Relaxed structures from a DFT study of these cases:
- a single Ir adatom on bare RuO2(110)
- a 2-atom Ir cluster on bare RuO2(110)
- a 3-atom Ir cluster on bare RuO2(110)
- a 4-atom Ir cluster on bare RuO2(110)
- a 5-atom Ir cluster on bare RuO2(110)
- a 6-atom Ir cluster on bare RuO2(110)

They can include metastable forms and reference structures, such as a clean host or a free molecule. Learned potentials proposed many of the starting structures, and made any amorphous part.

A slab (Ir2O72Ru36, net moment 3.5 μB), relaxed in PBEsol with the first 36 atoms held:
110
Lattice="11.253 0 0 -4.1649 10.4539 0 0 0 27.3" pbc="T T F"
O 0 0 2
O 8.684 1.742 2
O 6.114 3.484 2
O 3.544 5.227 2
O 0.975 6.969 2
O -1.595 8.711 2
O 2.367 0.725 3.229
Ru 4.342 0.871 3.229
Ru 9.968 0.871 3.229
O 6.316 1.017 3.229
O -0.202 2.467 3.229
Ru 1.772 2.613 3.229
Ru 7.399 2.613 3.229
O 3.747 2.759 3.229
O 8.481 4.21 3.229
Ru -0.797 4.356 3.229
Ru 4.829 4.356 3.229
O 1.177 4.502 3.229
O 5.912 5.952 3.229
Ru 2.259 6.098 3.229
Ru 7.886 6.098 3.229
O -1.393 6.244 3.229
O 3.342 7.694 3.229
Ru -0.31 7.84 3.229
Ru 5.316 7.84 3.229
O 7.291 7.986 3.229
O 0.772 9.437 3.229
Ru -2.88 9.582 3.229
Ru 2.747 9.582 3.229
O 4.721 9.728 3.229
O 0 0 4.457
O 8.684 1.742 4.457
O 6.114 3.484 4.457
O 3.544 5.227 4.457
O 0.975 6.969 4.457
O -1.595 8.711 4.457
O 4.336 0.888 5.104
O 1.773 2.625 5.111
O -0.797 4.367 5.114
O 7.895 6.105 5.116
O 5.331 7.844 5.11
O 2.744 9.592 5.102
Ru 5.613 0.004 6.297
Ru 3.058 1.754 6.32
Ru 0.487 3.495 6.32
Ru -2.079 5.239 6.332
Ru 6.604 6.971 6.328
Ru 4.039 8.713 6.305
O 0.371 8.854 6.344
Ru -0.004 0.015 6.385
O 1.971 0.147 6.357
O 6.712 1.603 6.376
Ru 8.679 1.755 6.391
O -0.603 1.891 6.369
O 4.157 3.353 6.395
Ru 6.127 3.485 6.407
O 8.088 3.635 6.362
O 1.582 5.098 6.38
Ru 3.551 5.232 6.397
O 5.523 5.361 6.379
O -0.992 6.841 6.383
Ru 0.981 6.976 6.392
O 2.95 7.108 6.357
O 7.683 8.581 6.376
Ru -1.6 8.719 6.389
O 5.119 10.328 6.385
O 4.334 0.877 7.536
O 1.768 2.618 7.535
O -0.798 4.357 7.549
O 5.302 7.81 7.532
O 2.708 9.563 7.483
O 7.893 6.113 7.566
O 0.098 0.009 8.328
O 8.705 1.811 8.339
O 3.565 5.258 8.32
O 1.006 6.978 8.311
O -1.52 8.72 8.307
O 6.172 3.505 8.351
O 4.633 9.74 9.228
Ru 2.718 9.613 9.336
Ru 4.366 0.911 9.408
Ru 1.775 2.648 9.4
Ru -0.774 4.343 9.417
Ru 7.903 6.09 9.444
Ru 5.288 7.894 9.442
Ru 9.932 0.815 9.465
O 3.745 2.773 9.521
O 2.408 0.804 9.572
O 6.321 1.017 9.576
O -0.19 2.448 9.576
O 8.532 4.247 9.62
Ru 4.859 4.389 9.597
O 1.174 4.501 9.566
O 5.947 6.022 9.616
Ru 2.276 6.12 9.617
O -1.387 6.21 9.559
Ru -0.278 7.836 9.613
O 3.36 7.765 9.569
O 0.78 9.483 9.581
Ru -2.766 9.648 9.591
Ru 7.424 2.632 9.749
O 7.337 8.022 9.689
O 6.092 3.524 10.717
O 3.566 5.257 10.681
O 0.982 6.966 10.713
O -1.521 8.72 10.7
Ir 6.598 9.268 11.168
O 8.204 2.019 11.415
Ir 9.33 0.719 11.886
O 6.137 9.865 12.865

A slab (Ir2O72Ru36, net moment 3.8 μB), relaxed in PBEsol with the first 36 atoms held:
110
Lattice="11.253 0 0 -4.1649 10.4539 0 0 0 27.3" pbc="T T F"
O 0 0 2
O 8.684 1.742 2
O 6.114 3.484 2
O 3.544 5.227 2
O 0.975 6.969 2
O -1.595 8.711 2
O 2.367 0.725 3.229
Ru 4.342 0.871 3.229
Ru 9.968 0.871 3.229
O 6.316 1.017 3.229
O -0.202 2.467 3.229
Ru 1.772 2.613 3.229
Ru 7.399 2.613 3.229
O 3.747 2.759 3.229
O 8.481 4.21 3.229
Ru -0.797 4.356 3.229
Ru 4.829 4.356 3.229
O 1.177 4.502 3.229
O 5.912 5.952 3.229
Ru 2.259 6.098 3.229
Ru 7.886 6.098 3.229
O -1.393 6.244 3.229
O 3.342 7.694 3.229
Ru -0.31 7.84 3.229
Ru 5.316 7.84 3.229
O 7.291 7.986 3.229
O 0.772 9.437 3.229
Ru -2.88 9.582 3.229
Ru 2.747 9.582 3.229
O 4.721 9.728 3.229
O 0 0 4.457
O 8.684 1.742 4.457
O 6.114 3.484 4.457
O 3.544 5.227 4.457
O 0.975 6.969 4.457
O -1.595 8.711 4.457
O 4.333 0.878 5.107
O 1.773 2.614 5.111
O -0.788 4.349 5.107
O 7.894 6.091 5.105
O 5.316 7.841 5.108
O 2.74 9.59 5.105
Ru 5.612 0.005 6.305
Ru 3.054 1.745 6.321
Ru 0.491 3.482 6.321
Ru -2.067 5.222 6.305
Ru 6.596 6.97 6.308
Ru 4.037 8.71 6.308
O 1.968 0.139 6.371
O 6.716 1.607 6.377
Ru 8.69 1.74 6.402
O -0.597 1.879 6.374
O 4.142 3.349 6.375
Ru 6.109 3.487 6.402
O 8.082 3.62 6.376
O 1.577 5.088 6.372
Ru 3.543 5.229 6.395
O 5.513 5.367 6.368
O -0.988 6.836 6.381
Ru 0.981 6.967 6.406
O 2.949 7.109 6.365
O 7.684 8.572 6.366
Ru -1.601 8.714 6.406
O 0.368 8.845 6.38
O 5.12 10.314 6.369
Ru -4.163 10.452 6.395
O 4.329 0.878 7.547
O 1.772 2.613 7.548
O -0.785 4.349 7.547
O 7.909 6.101 7.485
O 2.723 9.579 7.485
O 5.316 7.839 7.552
O 0.012 0 8.317
O 8.697 1.768 8.328
O 6.103 3.462 8.328
O 3.535 5.229 8.317
O 0.975 6.953 8.339
O -1.594 8.732 8.34
Ru 7.905 6.086 9.335
Ru 2.731 9.598 9.335
Ru 4.311 0.889 9.424
Ru 1.774 2.615 9.405
Ru -0.764 4.34 9.424
O 5.962 5.936 9.373
O 4.673 9.748 9.37
O 6.277 0.999 9.537
O 8.523 4.231 9.538
O -1.397 6.204 9.54
O 3.33 7.754 9.478
Ru 5.318 7.842 9.518
O 7.305 7.93 9.475
O 0.78 9.48 9.542
O 2.346 0.749 9.621
Ru 9.973 0.84 9.596
O -0.172 2.463 9.611
Ru 7.401 2.615 9.599
O 3.719 2.766 9.609
Ru 4.828 4.389 9.595
O 1.201 4.48 9.619
Ru 2.303 6.119 9.628
Ru -0.309 7.842 9.605
Ru -2.921 9.565 9.63
O 8.684 1.726 10.66
O 6.117 3.503 10.66
O 0.99 6.984 10.667
O -1.608 8.699 10.668
O 3.736 5.54 10.977
O 6.896 10.143 10.979
Ir 4.994 6.764 11.767
Ir 5.64 8.917 11.77

A slab (Ir2O72Ru36, net moment 2.8 μB), relaxed in PBEsol with the first 36 atoms held:
110
Lattice="11.253 0 0 -4.1649 10.4539 0 0 0 27.3" pbc="T T F"
O 0 0 2
O 8.684 1.742 2
O 6.114 3.484 2
O 3.544 5.227 2
O 0.975 6.969 2
O -1.595 8.711 2
O 2.367 0.725 3.229
Ru 4.342 0.871 3.229
Ru 9.968 0.871 3.229
O 6.316 1.017 3.229
O -0.202 2.467 3.229
Ru 1.772 2.613 3.229
Ru 7.399 2.613 3.229
O 3.747 2.759 3.229
O 8.481 4.21 3.229
Ru -0.797 4.356 3.229
Ru 4.829 4.356 3.229
O 1.177 4.502 3.229
O 5.912 5.952 3.229
Ru 2.259 6.098 3.229
Ru 7.886 6.098 3.229
O -1.393 6.244 3.229
O 3.342 7.694 3.229
Ru -0.31 7.84 3.229
Ru 5.316 7.84 3.229
O 7.291 7.986 3.229
O 0.772 9.437 3.229
Ru -2.88 9.582 3.229
Ru 2.747 9.582 3.229
O 4.721 9.728 3.229
O 0 0 4.457
O 8.684 1.742 4.457
O 6.114 3.484 4.457
O 3.544 5.227 4.457
O 0.975 6.969 4.457
O -1.595 8.711 4.457
O 4.343 0.877 5.106
O 1.773 2.617 5.108
O -0.792 4.361 5.108
O 7.891 6.106 5.111
O 5.328 7.85 5.113
O 2.748 9.587 5.105
Ru 5.628 0.004 6.306
Ru 3.059 1.747 6.315
Ru 0.49 3.488 6.314
Ru -2.077 5.232 6.315
Ru 6.604 6.976 6.324
Ru 4.04 8.715 6.315
Ru 0.003 0.004 6.405
O 1.97 0.144 6.372
O 6.719 1.611 6.375
Ru 8.687 1.748 6.402
O -0.598 1.883 6.372
O 4.149 3.352 6.375
Ru 6.117 3.49 6.397
O 8.085 3.626 6.365
O 1.581 5.093 6.374
Ru 3.549 5.231 6.4
O 5.516 5.369 6.368
O -0.987 6.839 6.381
Ru 0.983 6.973 6.4
O 2.95 7.11 6.365
O 7.694 8.58 6.387
Ru -1.588 8.72 6.395
O 0.379 8.851 6.361
O 5.124 10.32 6.384
O 4.34 0.87 7.529
O 1.774 2.615 7.533
O -0.793 4.357 7.533
O 7.892 6.091 7.528
O 2.741 9.576 7.514
O 5.298 7.82 7.554
O 0 0.011 8.335
O 8.678 1.772 8.322
O 6.122 3.497 8.317
O 3.549 5.237 8.321
O 0.993 6.973 8.32
O -1.544 8.733 8.323
Ru 4.342 0.882 9.395
Ru 1.776 2.628 9.397
Ru -0.788 4.338 9.402
Ru 7.895 6.057 9.399
Ru 2.729 9.596 9.374
O 6.288 1.004 9.53
O 3.734 2.746 9.534
O 8.511 4.212 9.549
O 1.165 4.484 9.541
O 5.938 5.969 9.541
O -1.405 6.198 9.547
Ru 5.276 7.853 9.473
O 7.341 7.954 9.466
O 4.661 9.739 9.498
O 2.389 0.775 9.58
Ru 9.941 0.872 9.596
O -0.175 2.473 9.574
Ru 7.382 2.619 9.614
Ru 4.837 4.367 9.612
Ru 2.268 6.092 9.613
O 3.356 7.733 9.578
Ru -0.303 7.825 9.617
O 0.783 9.464 9.562
Ru -2.823 9.611 9.568
O 8.669 1.746 10.666
O 6.105 3.479 10.714
O 3.552 5.226 10.701
O 0.966 6.948 10.698
O -1.563 8.693 10.697
O 7.032 10.425 10.87
Ir 6.749 8.545 11.351
Ir 5.926 7.695 13.189

A slab (Ir2O72Ru36, net moment 5.1 μB), relaxed in PBEsol with the first 36 atoms held:
110
Lattice="11.253 0 0 -4.1649 10.4539 0 0 0 27.3" pbc="T T F"
O 0 0 2
O 8.684 1.742 2
O 6.114 3.484 2
O 3.544 5.227 2
O 0.975 6.969 2
O -1.595 8.711 2
O 2.367 0.725 3.229
Ru 4.342 0.871 3.229
Ru 9.968 0.871 3.229
O 6.316 1.017 3.229
O -0.202 2.467 3.229
Ru 1.772 2.613 3.229
Ru 7.399 2.613 3.229
O 3.747 2.759 3.229
O 8.481 4.21 3.229
Ru -0.797 4.356 3.229
Ru 4.829 4.356 3.229
O 1.177 4.502 3.229
O 5.912 5.952 3.229
Ru 2.259 6.098 3.229
Ru 7.886 6.098 3.229
O -1.393 6.244 3.229
O 3.342 7.694 3.229
Ru -0.31 7.84 3.229
Ru 5.316 7.84 3.229
O 7.291 7.986 3.229
O 0.772 9.437 3.229
Ru -2.88 9.582 3.229
Ru 2.747 9.582 3.229
O 4.721 9.728 3.229
O 0 0 4.457
O 8.684 1.742 4.457
O 6.114 3.484 4.457
O 3.544 5.227 4.457
O 0.975 6.969 4.457
O -1.595 8.711 4.457
O 4.337 0.888 5.103
O 1.773 2.625 5.11
O -0.796 4.368 5.113
O 7.895 6.105 5.115
O 5.332 7.846 5.109
O 2.745 9.592 5.101
Ru 5.614 0.004 6.295
Ru 3.059 1.755 6.319
Ru 0.488 3.496 6.318
Ru -2.079 5.239 6.33
Ru 6.604 6.972 6.327
Ru 4.04 8.713 6.304
O 0.371 8.855 6.343
Ru -0.003 0.017 6.388
O 1.972 0.147 6.359
O 6.713 1.604 6.372
Ru 8.68 1.755 6.391
O -0.603 1.891 6.367
O 4.159 3.355 6.395
Ru 6.128 3.486 6.409
O 8.088 3.635 6.359
O 1.583 5.099 6.379
Ru 3.552 5.233 6.398
O 5.523 5.361 6.379
O -0.992 6.842 6.38
Ru 0.981 6.977 6.392
O 2.951 7.108 6.357
O 7.684 8.583 6.376
Ru -1.6 8.72 6.391
O 5.119 10.328 6.384
O 4.336 0.878 7.532
O 1.769 2.618 7.531
O -0.798 4.359 7.545
O 5.303 7.811 7.529
O 2.709 9.563 7.48
O 7.894 6.112 7.562
O 0.096 0.007 8.33
O 8.7 1.812 8.334
O 3.567 5.254 8.322
O 1.005 6.98 8.311
O -1.518 8.722 8.31
O 6.175 3.499 8.352
O 4.631 9.737 9.235
Ru 2.719 9.61 9.333
Ru 4.367 0.91 9.405
Ru 1.776 2.643 9.397
Ru -0.772 4.342 9.414
Ru 7.903 6.088 9.442
Ru 5.289 7.891 9.44
Ru 9.926 0.817 9.465
O 3.746 2.771 9.518
O 2.412 0.798 9.558
O 6.322 1.012 9.581
O -0.189 2.449 9.568
O 8.536 4.247 9.614
Ru 4.862 4.385 9.596
O 1.174 4.498 9.562
O 5.947 6.018 9.613
Ru 2.275 6.118 9.616
O -1.386 6.207 9.56
Ru -0.276 7.833 9.62
O 3.359 7.761 9.559
O 0.783 9.481 9.58
Ru -2.768 9.647 9.59
Ru 7.432 2.626 9.748
O 7.336 8.02 9.688
O 6.098 3.517 10.712
O 3.566 5.254 10.674
O 0.983 6.966 10.72
O -1.518 8.723 10.696
Ir 6.598 9.275 11.165
O 8.207 2.022 11.42
Ir 9.344 0.73 11.887
O 6.15 9.874 12.865

A slab (Ir2O72Ru36, net moment 8.2 μB), relaxed in r2SCAN+rVV10 with the first 36 atoms held:
110
Lattice="11.253 0 0 -4.1649 10.4539 0 0 0 27.3" pbc="T T F"
O 0 0 2
O 8.684 1.742 2
O 6.114 3.484 2
O 3.544 5.227 2
O 0.975 6.969 2
O -1.595 8.711 2
O 2.367 0.725 3.229
Ru 4.342 0.871 3.229
Ru 9.968 0.871 3.229
O 6.316 1.017 3.229
O -0.202 2.467 3.229
Ru 1.772 2.613 3.229
Ru 7.399 2.613 3.229
O 3.747 2.759 3.229
O 8.481 4.21 3.229
Ru -0.797 4.356 3.229
Ru 4.829 4.356 3.229
O 1.177 4.502 3.229
O 5.912 5.952 3.229
Ru 2.259 6.098 3.229
Ru 7.886 6.098 3.229
O -1.393 6.244 3.229
O 3.342 7.694 3.229
Ru -0.31 7.84 3.229
Ru 5.316 7.84 3.229
O 7.291 7.986 3.229
O 0.772 9.437 3.229
Ru -2.88 9.582 3.229
Ru 2.747 9.582 3.229
O 4.721 9.728 3.229
O 0 0 4.457
O 8.684 1.742 4.457
O 6.114 3.484 4.457
O 3.544 5.227 4.457
O 0.975 6.969 4.457
O -1.595 8.711 4.457
O 4.331 0.878 5.098
O 1.772 2.613 5.103
O -0.786 4.348 5.098
O 7.893 6.092 5.097
O 5.316 7.84 5.1
O 2.739 9.588 5.097
Ru 5.613 0.005 6.314
Ru 3.053 1.745 6.332
Ru 0.491 3.482 6.332
Ru -2.069 5.221 6.314
Ru 6.594 6.972 6.321
Ru 4.039 8.708 6.321
O 1.975 0.147 6.384
O 6.709 1.596 6.38
Ru 8.687 1.741 6.418
O -0.592 1.887 6.387
O 4.136 3.339 6.387
Ru 6.111 3.485 6.418
O 8.089 3.631 6.38
O 1.569 5.079 6.384
Ru 3.543 5.228 6.427
O 5.518 5.375 6.38
O -0.995 6.824 6.388
Ru 0.979 6.967 6.423
O 2.953 7.116 6.377
O 7.68 8.564 6.377
Ru -1.6 8.713 6.423
O 0.375 8.856 6.388
O 5.114 10.305 6.38
Ru -4.163 10.452 6.427
O 7.907 6.096 7.519
O 2.726 9.584 7.519
O 4.331 0.879 7.584
O 1.772 2.613 7.585
O -0.786 4.348 7.584
O 5.316 7.84 7.572
O 8.697 1.768 8.343
O 6.1 3.458 8.343
O 3.529 5.229 8.351
O 0.972 6.944 8.358
O -1.592 8.735 8.358
O -4.15 10.451 8.351
Ru 4.313 0.886 9.44
Ru 1.772 2.613 9.436
Ru -0.769 4.34 9.44
O 5.968 5.928 9.403
Ru 7.913 6.082 9.361
Ru 2.719 9.598 9.361
O 4.665 9.752 9.404
O 3.316 7.753 9.5
Ru 5.316 7.84 9.525
O 7.316 7.927 9.5
Ru 9.94 0.858 9.603
O 6.28 1.009 9.621
O 8.517 4.218 9.621
Ru 4.857 4.368 9.603
Ru 2.274 6.139 9.65
O -1.39 6.213 9.618
Ru -2.894 9.541 9.65
O 0.769 9.467 9.618
O 2.345 0.739 9.697
O -0.183 2.452 9.679
Ru 7.398 2.613 9.696
O 3.727 2.774 9.68
O 1.199 4.487 9.697
Ru -0.31 7.84 9.681
O 8.639 1.724 10.789
O 6.158 3.503 10.789
O 0.981 7.009 10.783
O -1.601 8.671 10.782
O 3.731 5.541 10.956
O 6.902 10.139 10.955
Ir 4.987 6.765 11.783
Ir 5.647 8.914 11.783

A slab (Ir2O72Ru36, net moment 4.1 μB), relaxed in RPBE with the first 36 atoms held:
110
Lattice="11.253 0 0 -4.1649 10.4539 0 0 0 27.3" pbc="T T F"
O 0 0 2
O 8.684 1.742 2
O 6.114 3.484 2
O 3.544 5.227 2
O 0.975 6.969 2
O -1.595 8.711 2
O 2.367 0.725 3.229
Ru 4.342 0.871 3.229
Ru 9.968 0.871 3.229
O 6.316 1.017 3.229
O -0.202 2.467 3.229
Ru 1.772 2.613 3.229
Ru 7.399 2.613 3.229
O 3.747 2.759 3.229
O 8.481 4.21 3.229
Ru -0.797 4.356 3.229
Ru 4.829 4.356 3.229
O 1.177 4.502 3.229
O 5.912 5.952 3.229
Ru 2.259 6.098 3.229
Ru 7.886 6.098 3.229
O -1.393 6.244 3.229
O 3.342 7.694 3.229
Ru -0.31 7.84 3.229
Ru 5.316 7.84 3.229
O 7.291 7.986 3.229
O 0.772 9.437 3.229
Ru -2.88 9.582 3.229
Ru 2.747 9.582 3.229
O 4.721 9.728 3.229
O 0 0 4.457
O 8.684 1.742 4.457
O 6.114 3.484 4.457
O 3.544 5.227 4.457
O 0.975 6.969 4.457
O -1.595 8.711 4.457
O 4.334 0.877 5.144
O 1.772 2.613 5.148
O -0.789 4.35 5.144
O 7.891 6.092 5.144
O 5.316 7.84 5.148
O 2.741 9.588 5.144
Ru 5.612 0.005 6.381
O 1.972 0.142 6.437
O 6.714 1.604 6.447
Ru 3.055 1.744 6.395
O -0.595 1.882 6.44
O 4.14 3.344 6.439
Ru 0.489 3.482 6.396
O 8.084 3.622 6.447
O 1.573 5.085 6.437
Ru -2.068 5.221 6.381
O 5.515 5.37 6.437
Ru 6.592 6.974 6.393
O 2.95 7.112 6.434
O 7.683 8.568 6.434
Ru 4.041 8.706 6.393
O 5.118 10.31 6.437
Ru 8.69 1.739 6.476
Ru 6.108 3.488 6.476
Ru 3.542 5.228 6.461
O -0.99 6.832 6.453
Ru 0.981 6.966 6.484
Ru -1.601 8.714 6.484
O 0.369 8.848 6.453
Ru -4.162 10.452 6.461
O 7.908 6.101 7.604
O 2.725 9.579 7.604
O 4.327 0.88 7.672
O 1.772 2.613 7.673
O -0.782 4.347 7.672
O 5.316 7.84 7.69
O 0.015 0.003 8.424
O 8.701 1.76 8.446
O 6.096 3.466 8.446
O 3.53 5.223 8.424
O 0.979 6.946 8.461
O -1.599 8.734 8.461
Ru 7.904 6.086 9.479
Ru 2.729 9.594 9.479
Ru 4.308 0.89 9.582
Ru 1.772 2.613 9.555
Ru -0.764 4.336 9.582
O 5.958 5.941 9.552
O 4.674 9.739 9.552
O 6.279 0.999 9.703
O 8.518 4.227 9.703
O -1.395 6.205 9.709
O 3.329 7.749 9.662
Ru 5.316 7.84 9.731
O 7.304 7.93 9.662
O 0.775 9.475 9.709
O 2.339 0.752 9.809
Ru 9.983 0.825 9.762
O -0.17 2.455 9.794
Ru 7.399 2.613 9.764
O 3.714 2.771 9.794
Ru 4.814 4.401 9.762
O 1.205 4.474 9.809
Ru 2.315 6.108 9.806
Ru -0.31 7.84 9.771
Ru -2.935 9.572 9.806
O 8.69 1.723 10.857
O 6.107 3.503 10.857
O 0.992 6.974 10.869
O -1.613 8.706 10.869
O 3.718 5.52 11.243
O 6.915 10.16 11.243
Ir 4.982 6.759 12.06
Ir 5.65 8.922 12.058

A slab (Ir2O72Ru36, net moment 8.2 μB), relaxed in r2SCAN+rVV10 with the first 36 atoms held:
110
Lattice="11.253 0 0 -4.1649 10.4539 0 0 0 27.3" pbc="T T F"
O 0 0 2
O 8.684 1.742 2
O 6.114 3.484 2
O 3.544 5.227 2
O 0.975 6.969 2
O -1.595 8.711 2
O 2.367 0.725 3.229
Ru 4.342 0.871 3.229
Ru 9.968 0.871 3.229
O 6.316 1.017 3.229
O -0.202 2.467 3.229
Ru 1.772 2.613 3.229
Ru 7.399 2.613 3.229
O 3.747 2.759 3.229
O 8.481 4.21 3.229
Ru -0.797 4.356 3.229
Ru 4.829 4.356 3.229
O 1.177 4.502 3.229
O 5.912 5.952 3.229
Ru 2.259 6.098 3.229
Ru 7.886 6.098 3.229
O -1.393 6.244 3.229
O 3.342 7.694 3.229
Ru -0.31 7.84 3.229
Ru 5.316 7.84 3.229
O 7.291 7.986 3.229
O 0.772 9.437 3.229
Ru -2.88 9.582 3.229
Ru 2.747 9.582 3.229
O 4.721 9.728 3.229
O 0 0 4.457
O 8.684 1.742 4.457
O 6.114 3.484 4.457
O 3.544 5.227 4.457
O 0.975 6.969 4.457
O -1.595 8.711 4.457
O 4.331 0.878 5.098
O 1.773 2.613 5.103
O -0.787 4.347 5.098
O 7.894 6.093 5.097
O 5.316 7.84 5.1
O 2.739 9.587 5.097
Ru 5.617 0.01 6.314
Ru 3.053 1.744 6.332
Ru 0.492 3.482 6.332
Ru -2.072 5.216 6.314
Ru 6.595 6.975 6.322
Ru 4.038 8.705 6.322
Ru 11.251 0.001 6.426
O 1.973 0.148 6.386
O 6.709 1.6 6.389
Ru 8.687 1.738 6.422
O -0.594 1.889 6.384
O 4.138 3.338 6.383
Ru 6.111 3.488 6.421
O 8.089 3.626 6.388
O 1.571 5.078 6.387
Ru 3.547 5.226 6.426
O 5.518 5.376 6.376
O -1 6.822 6.379
Ru 0.977 6.966 6.417
O 2.951 7.115 6.379
O 7.681 8.565 6.381
Ru -1.597 8.714 6.417
O 0.38 8.858 6.38
O 5.115 10.303 6.378
O 7.895 6.079 7.519
O 2.737 9.6 7.519
O 4.331 0.878 7.584
O 1.772 2.613 7.586
O -0.786 4.347 7.584
O 5.316 7.841 7.573
O 11.246 0.014 8.349
O 3.55 5.212 8.35
O 0.956 6.947 8.343
O -1.574 8.734 8.343
O 8.708 1.755 8.358
O 6.091 3.475 8.358
Ru 4.316 0.892 9.44
Ru 1.773 2.613 9.437
Ru -0.772 4.335 9.441
Ru 7.911 6.078 9.361
O 3.3 7.738 9.407
O 7.332 7.942 9.405
Ru 2.722 9.602 9.361
O 5.976 5.951 9.505
Ru 5.316 7.839 9.527
O 4.657 9.729 9.504
O 6.286 1.009 9.612
O 8.511 4.217 9.611
Ru 2.262 6.128 9.605
O -1.387 6.206 9.62
O 0.767 9.474 9.622
Ru -2.882 9.551 9.604
O 2.345 0.737 9.681
Ru 9.937 0.84 9.654
O -0.179 2.452 9.703
Ru 7.399 2.613 9.673
O 3.724 2.774 9.705
Ru 4.86 4.386 9.654
O 1.199 4.489 9.681
Ru -0.31 7.84 9.696
O 8.652 1.718 10.775
O 6.145 3.509 10.776
O 0.975 7.016 10.789
O -1.595 8.665 10.789
O 3.767 5.514 10.959
O 6.867 10.165 10.957
Ir 4.444 7.134 11.788
Ir 6.197 8.542 11.785

A slab (Ir2O72Ru36, net moment 8.4 μB), relaxed in RPBE with the first 36 atoms held:
110
Lattice="11.253 0 0 -4.1649 10.4539 0 0 0 27.3" pbc="T T F"
O 0 0 2
O 8.684 1.742 2
O 6.114 3.484 2
O 3.544 5.227 2
O 0.975 6.969 2
O -1.595 8.711 2
O 2.367 0.725 3.229
Ru 4.342 0.871 3.229
Ru 9.968 0.871 3.229
O 6.316 1.017 3.229
O -0.202 2.467 3.229
Ru 1.772 2.613 3.229
Ru 7.399 2.613 3.229
O 3.747 2.759 3.229
O 8.481 4.21 3.229
Ru -0.797 4.356 3.229
Ru 4.829 4.356 3.229
O 1.177 4.502 3.229
O 5.912 5.952 3.229
Ru 2.259 6.098 3.229
Ru 7.886 6.098 3.229
O -1.393 6.244 3.229
O 3.342 7.694 3.229
Ru -0.31 7.84 3.229
Ru 5.316 7.84 3.229
O 7.291 7.986 3.229
O 0.772 9.437 3.229
Ru -2.88 9.582 3.229
Ru 2.747 9.582 3.229
O 4.721 9.728 3.229
O 0 0 4.457
O 8.684 1.742 4.457
O 6.114 3.484 4.457
O 3.544 5.227 4.457
O 0.975 6.969 4.457
O -1.595 8.711 4.457
O 4.346 0.881 5.143
O 1.776 2.622 5.145
O -0.791 4.366 5.145
O 7.889 6.106 5.149
O 2.75 9.587 5.144
O 5.329 7.852 5.15
Ru 5.63 0.007 6.38
O 1.974 0.148 6.435
O 6.722 1.608 6.449
Ru 3.061 1.748 6.39
O -0.592 1.891 6.432
O 4.149 3.352 6.449
Ru 0.492 3.494 6.388
O 8.091 3.631 6.432
O 1.581 5.095 6.449
Ru -2.077 5.234 6.39
O 5.519 5.375 6.438
Ru 6.598 6.984 6.403
O 2.954 7.114 6.436
Ru 4.048 8.712 6.397
O 0.379 8.86 6.426
O 5.123 10.318 6.45
Ru 0.004 0.007 6.467
Ru 8.692 1.749 6.48
Ru 6.121 3.492 6.47
Ru 3.551 5.234 6.482
O -0.99 6.838 6.451
Ru 0.982 6.979 6.473
O 7.691 8.579 6.451
Ru -1.59 8.721 6.476
O 7.893 6.104 7.647
O 2.742 9.574 7.633
O 4.338 0.872 7.652
O 1.776 2.62 7.65
O -0.793 4.355 7.658
O 5.305 7.82 7.685
O 0.004 0.017 8.428
O 8.703 1.783 8.445
O 6.134 3.507 8.432
O 3.557 5.249 8.446
O 0.994 6.992 8.437
O -1.556 8.74 8.443
Ru 1.783 2.639 9.541
Ru 7.896 6.096 9.54
Ru 2.739 9.608 9.518
Ru 4.346 0.894 9.552
Ru -0.782 4.353 9.559
O 4.673 9.75 9.644
O 2.379 0.778 9.723
O 6.302 1.017 9.696
O 3.744 2.759 9.704
O 8.51 4.241 9.725
O 1.171 4.501 9.715
O 5.947 5.979 9.742
O -1.399 6.218 9.71
Ru 5.3 7.866 9.693
O 7.324 7.984 9.698
Ru -2.848 9.626 9.746
Ru 9.973 0.863 9.763
O -0.163 2.478 9.771
Ru 7.394 2.636 9.794
Ru 4.855 4.371 9.788
Ru 2.265 6.119 9.787
O 3.355 7.747 9.77
Ru -0.296 7.84 9.802
O 0.792 9.478 9.756
O 8.688 1.749 10.852
O 6.116 3.473 10.947
O 3.557 5.241 10.88
O 0.958 6.963 10.938
O -1.571 8.734 10.879
O 7.001 10.297 11.127
Ir 6.424 8.536 11.807
Ir 5.363 8.005 13.685
